Relaxed surfaces of Al2Ir6B (Fm-3m)

Miller indices refer to the conventional cell with roughly a = 7.8 Å. A slab's termination, or an adsorbate's site, needn't be the most stable one. Unless it was free, the lattice is the bulk crystal's, which may come from another functional.

A (111) slab (6 Al, 3 B and 18 Ir atoms), relaxed in r2SCAN:
27
Lattice="5.5642 0 0 -2.7821 4.8187 0 0 0 25.7551" pbc="T T F"
Al 0 0 7.276
Ir 2.782 0.11 7.253
Ir 1.487 2.354 7.253
Ir 4.078 2.354 7.253
B 0 3.212 8.291
Ir 0 1.553 9.513
Al 2.782 1.606 9.492
Ir -1.437 4.042 9.513
Ir 1.437 4.042 9.513
Ir 1.346 0.777 11.689
Ir 4.218 0.777 11.689
Ir 2.782 3.264 11.689
Al 0 3.212 11.763
B 2.782 1.606 12.878
Al 0 0 13.992
Ir -1.346 2.435 14.066
Ir 1.346 2.435 14.066
Ir 0 4.767 14.066
Ir 0 1.659 16.242
Ir -1.345 3.989 16.242
Ir 1.345 3.989 16.242
Al 2.782 1.606 16.263
B 0 0 17.464
Ir 1.487 0.858 18.502
Ir 4.078 0.858 18.502
Ir 2.782 3.102 18.502
Al 0 3.212 18.479

A (110) slab (8 Al, 4 B and 24 Ir atoms), relaxed in r2SCAN:
36
Lattice="5.5642 0 0 0 7.869 0 0 0 25.3539" pbc="T T F"
Ir 1.28 0 7.47
Ir 4.285 0 7.47
B 2.782 3.934 8.278
Ir 2.782 1.915 8.517
Ir 2.782 5.954 8.517
Al 0 1.932 8.687
Al 0 5.937 8.687
Ir 1.33 3.934 9.756
Ir 4.234 3.934 9.756
Ir 1.459 0 10
Ir 4.105 0 10
Al 2.782 2.011 11.235
Al 2.782 5.858 11.235
Ir 0 2.029 11.279
Ir 0 5.84 11.279
B 0 0 11.417
Ir 1.36 3.934 12.502
Ir 4.204 3.934 12.502
Ir 1.422 0 12.852
Ir 4.142 0 12.852
B 2.782 3.934 13.937
Al 0 1.924 14.118
Ir 2.782 1.905 14.075
Al 0 5.945 14.118
Ir 2.782 5.964 14.075
Ir 1.323 3.934 15.354
Ir 4.241 3.934 15.354
Ir 1.452 0 15.598
Ir 4.112 0 15.598
Al 2.782 2.003 16.666
Al 2.782 5.866 16.666
Ir 0 2.019 16.837
Ir 0 5.85 16.837
B 0 0 17.076
Ir 1.502 3.934 17.884
Ir 4.062 3.934 17.884

A (311) slab (10 Al, 5 B and 30 Ir atoms), relaxed in r2SCAN:
45
Lattice="5.5642 0 0 -2.7821 9.2272 0 0 0 25.0369" pbc="T T F"
Al 0 7.967 7.349
Ir 2.782 8.273 7.393
B 0 4.811 7.599
Ir 2.782 1.103 7.836
Ir 1.488 3.391 7.894
Ir 4.076 3.391 7.894
Al 0 1.386 8.306
Ir -1.435 6.176 8.295
Ir 1.435 6.176 8.295
Ir -1.423 8.663 9.612
Ir 1.423 8.663 9.612
Ir 0 4.354 9.82
B 2.782 0.941 9.86
Al 2.782 4.205 9.857
Ir 2.782 6.578 10.618
Ir 1.331 2.162 10.672
Ir 4.234 2.162 10.672
Al 0 6.72 10.693
Al 0 0.038 11.913
Ir 2.782 0.156 11.951
Ir -1.348 4.49 12.093
Ir 1.348 4.49 12.093
B 2.782 5.872 12.518
Ir -1.348 7.254 12.944
Ir 1.348 7.254 12.944
Ir 0 2.361 13.086
Al 2.782 2.479 13.124
Al 0 5.024 14.344
Ir 1.452 0.354 14.364
Ir 4.113 0.354 14.364
Ir 2.782 5.165 14.419
B 0 1.576 15.177
Ir 0 7.39 15.217
Al 2.782 7.539 15.18
Ir 1.423 3.08 15.425
Ir 4.141 3.08 15.425
Al 2.782 1.131 16.731
Ir -1.435 5.568 16.742
Ir 1.435 5.568 16.742
Ir -1.488 8.353 17.143
Ir 1.488 8.353 17.143
Ir 0 1.414 17.201
B 0 6.933 17.438
Ir 2.782 3.471 17.644
Al 0 3.777 17.688

A (331) slab (12 Al, 6 B and 36 Ir atoms), relaxed in r2SCAN:
54
Lattice="5.5642 0 0 2.7821 12.1269 0 0 0 24.2796" pbc="T T F"
Ir 5.564 1.955 7.411
Al 2.782 2.095 7.358
B 2.782 12.049 7.431
Ir 4.284 8.063 7.506
Ir 6.844 8.063 7.506
Ir 1.307 4.126 8.063
Ir 4.257 4.126 8.063
Ir 2.782 10.14 8.12
Al 5.564 10.176 8.32
Ir 1.479 0.236 8.868
Ir 4.085 0.236 8.868
Al 5.564 6.283 9.009
Ir 2.782 6.535 9.005
B 2.782 4.557 9.366
Ir 2.782 2.532 9.85
Al 5.564 2.634 9.873
Ir 4.11 8.653 10.006
Ir 7.018 8.653 10.006
Al 2.782 10.881 10.726
Ir 1.357 4.82 10.833
Ir 4.207 4.82 10.833
Ir 5.564 10.925 10.851
B 5.564 8.963 11.386
Ir 1.423 0.983 11.477
Ir 4.141 0.983 11.477
Al 2.782 7.002 11.733
Ir 5.564 6.955 11.709
Al 2.782 3.21 12.547
Ir 5.564 3.257 12.571
Ir 4.141 9.229 12.802
Ir 6.987 9.229 12.802
B 5.564 1.249 12.893
Ir 1.357 5.392 13.446
Ir 4.207 5.392 13.446
Ir 2.782 11.414 13.429
Al 5.564 11.458 13.554
Ir 1.454 1.559 14.273
Ir 4.11 1.559 14.273
Al 5.564 7.579 14.407
Ir 2.782 7.68 14.43
B 2.782 5.655 14.914
Ir 2.782 3.678 15.274
Al 5.564 3.929 15.271
Ir 4.085 9.976 15.411
Ir 7.043 9.976 15.411
Al 5.564 0.036 15.96
Ir 2.782 0.072 16.16
Ir 4.257 6.086 16.216
Ir 6.871 6.086 16.216
Ir 1.28 2.149 16.774
Ir 4.284 2.149 16.774
B 5.564 10.29 16.849
Al 2.782 8.117 16.921
Ir 5.564 8.257 16.868
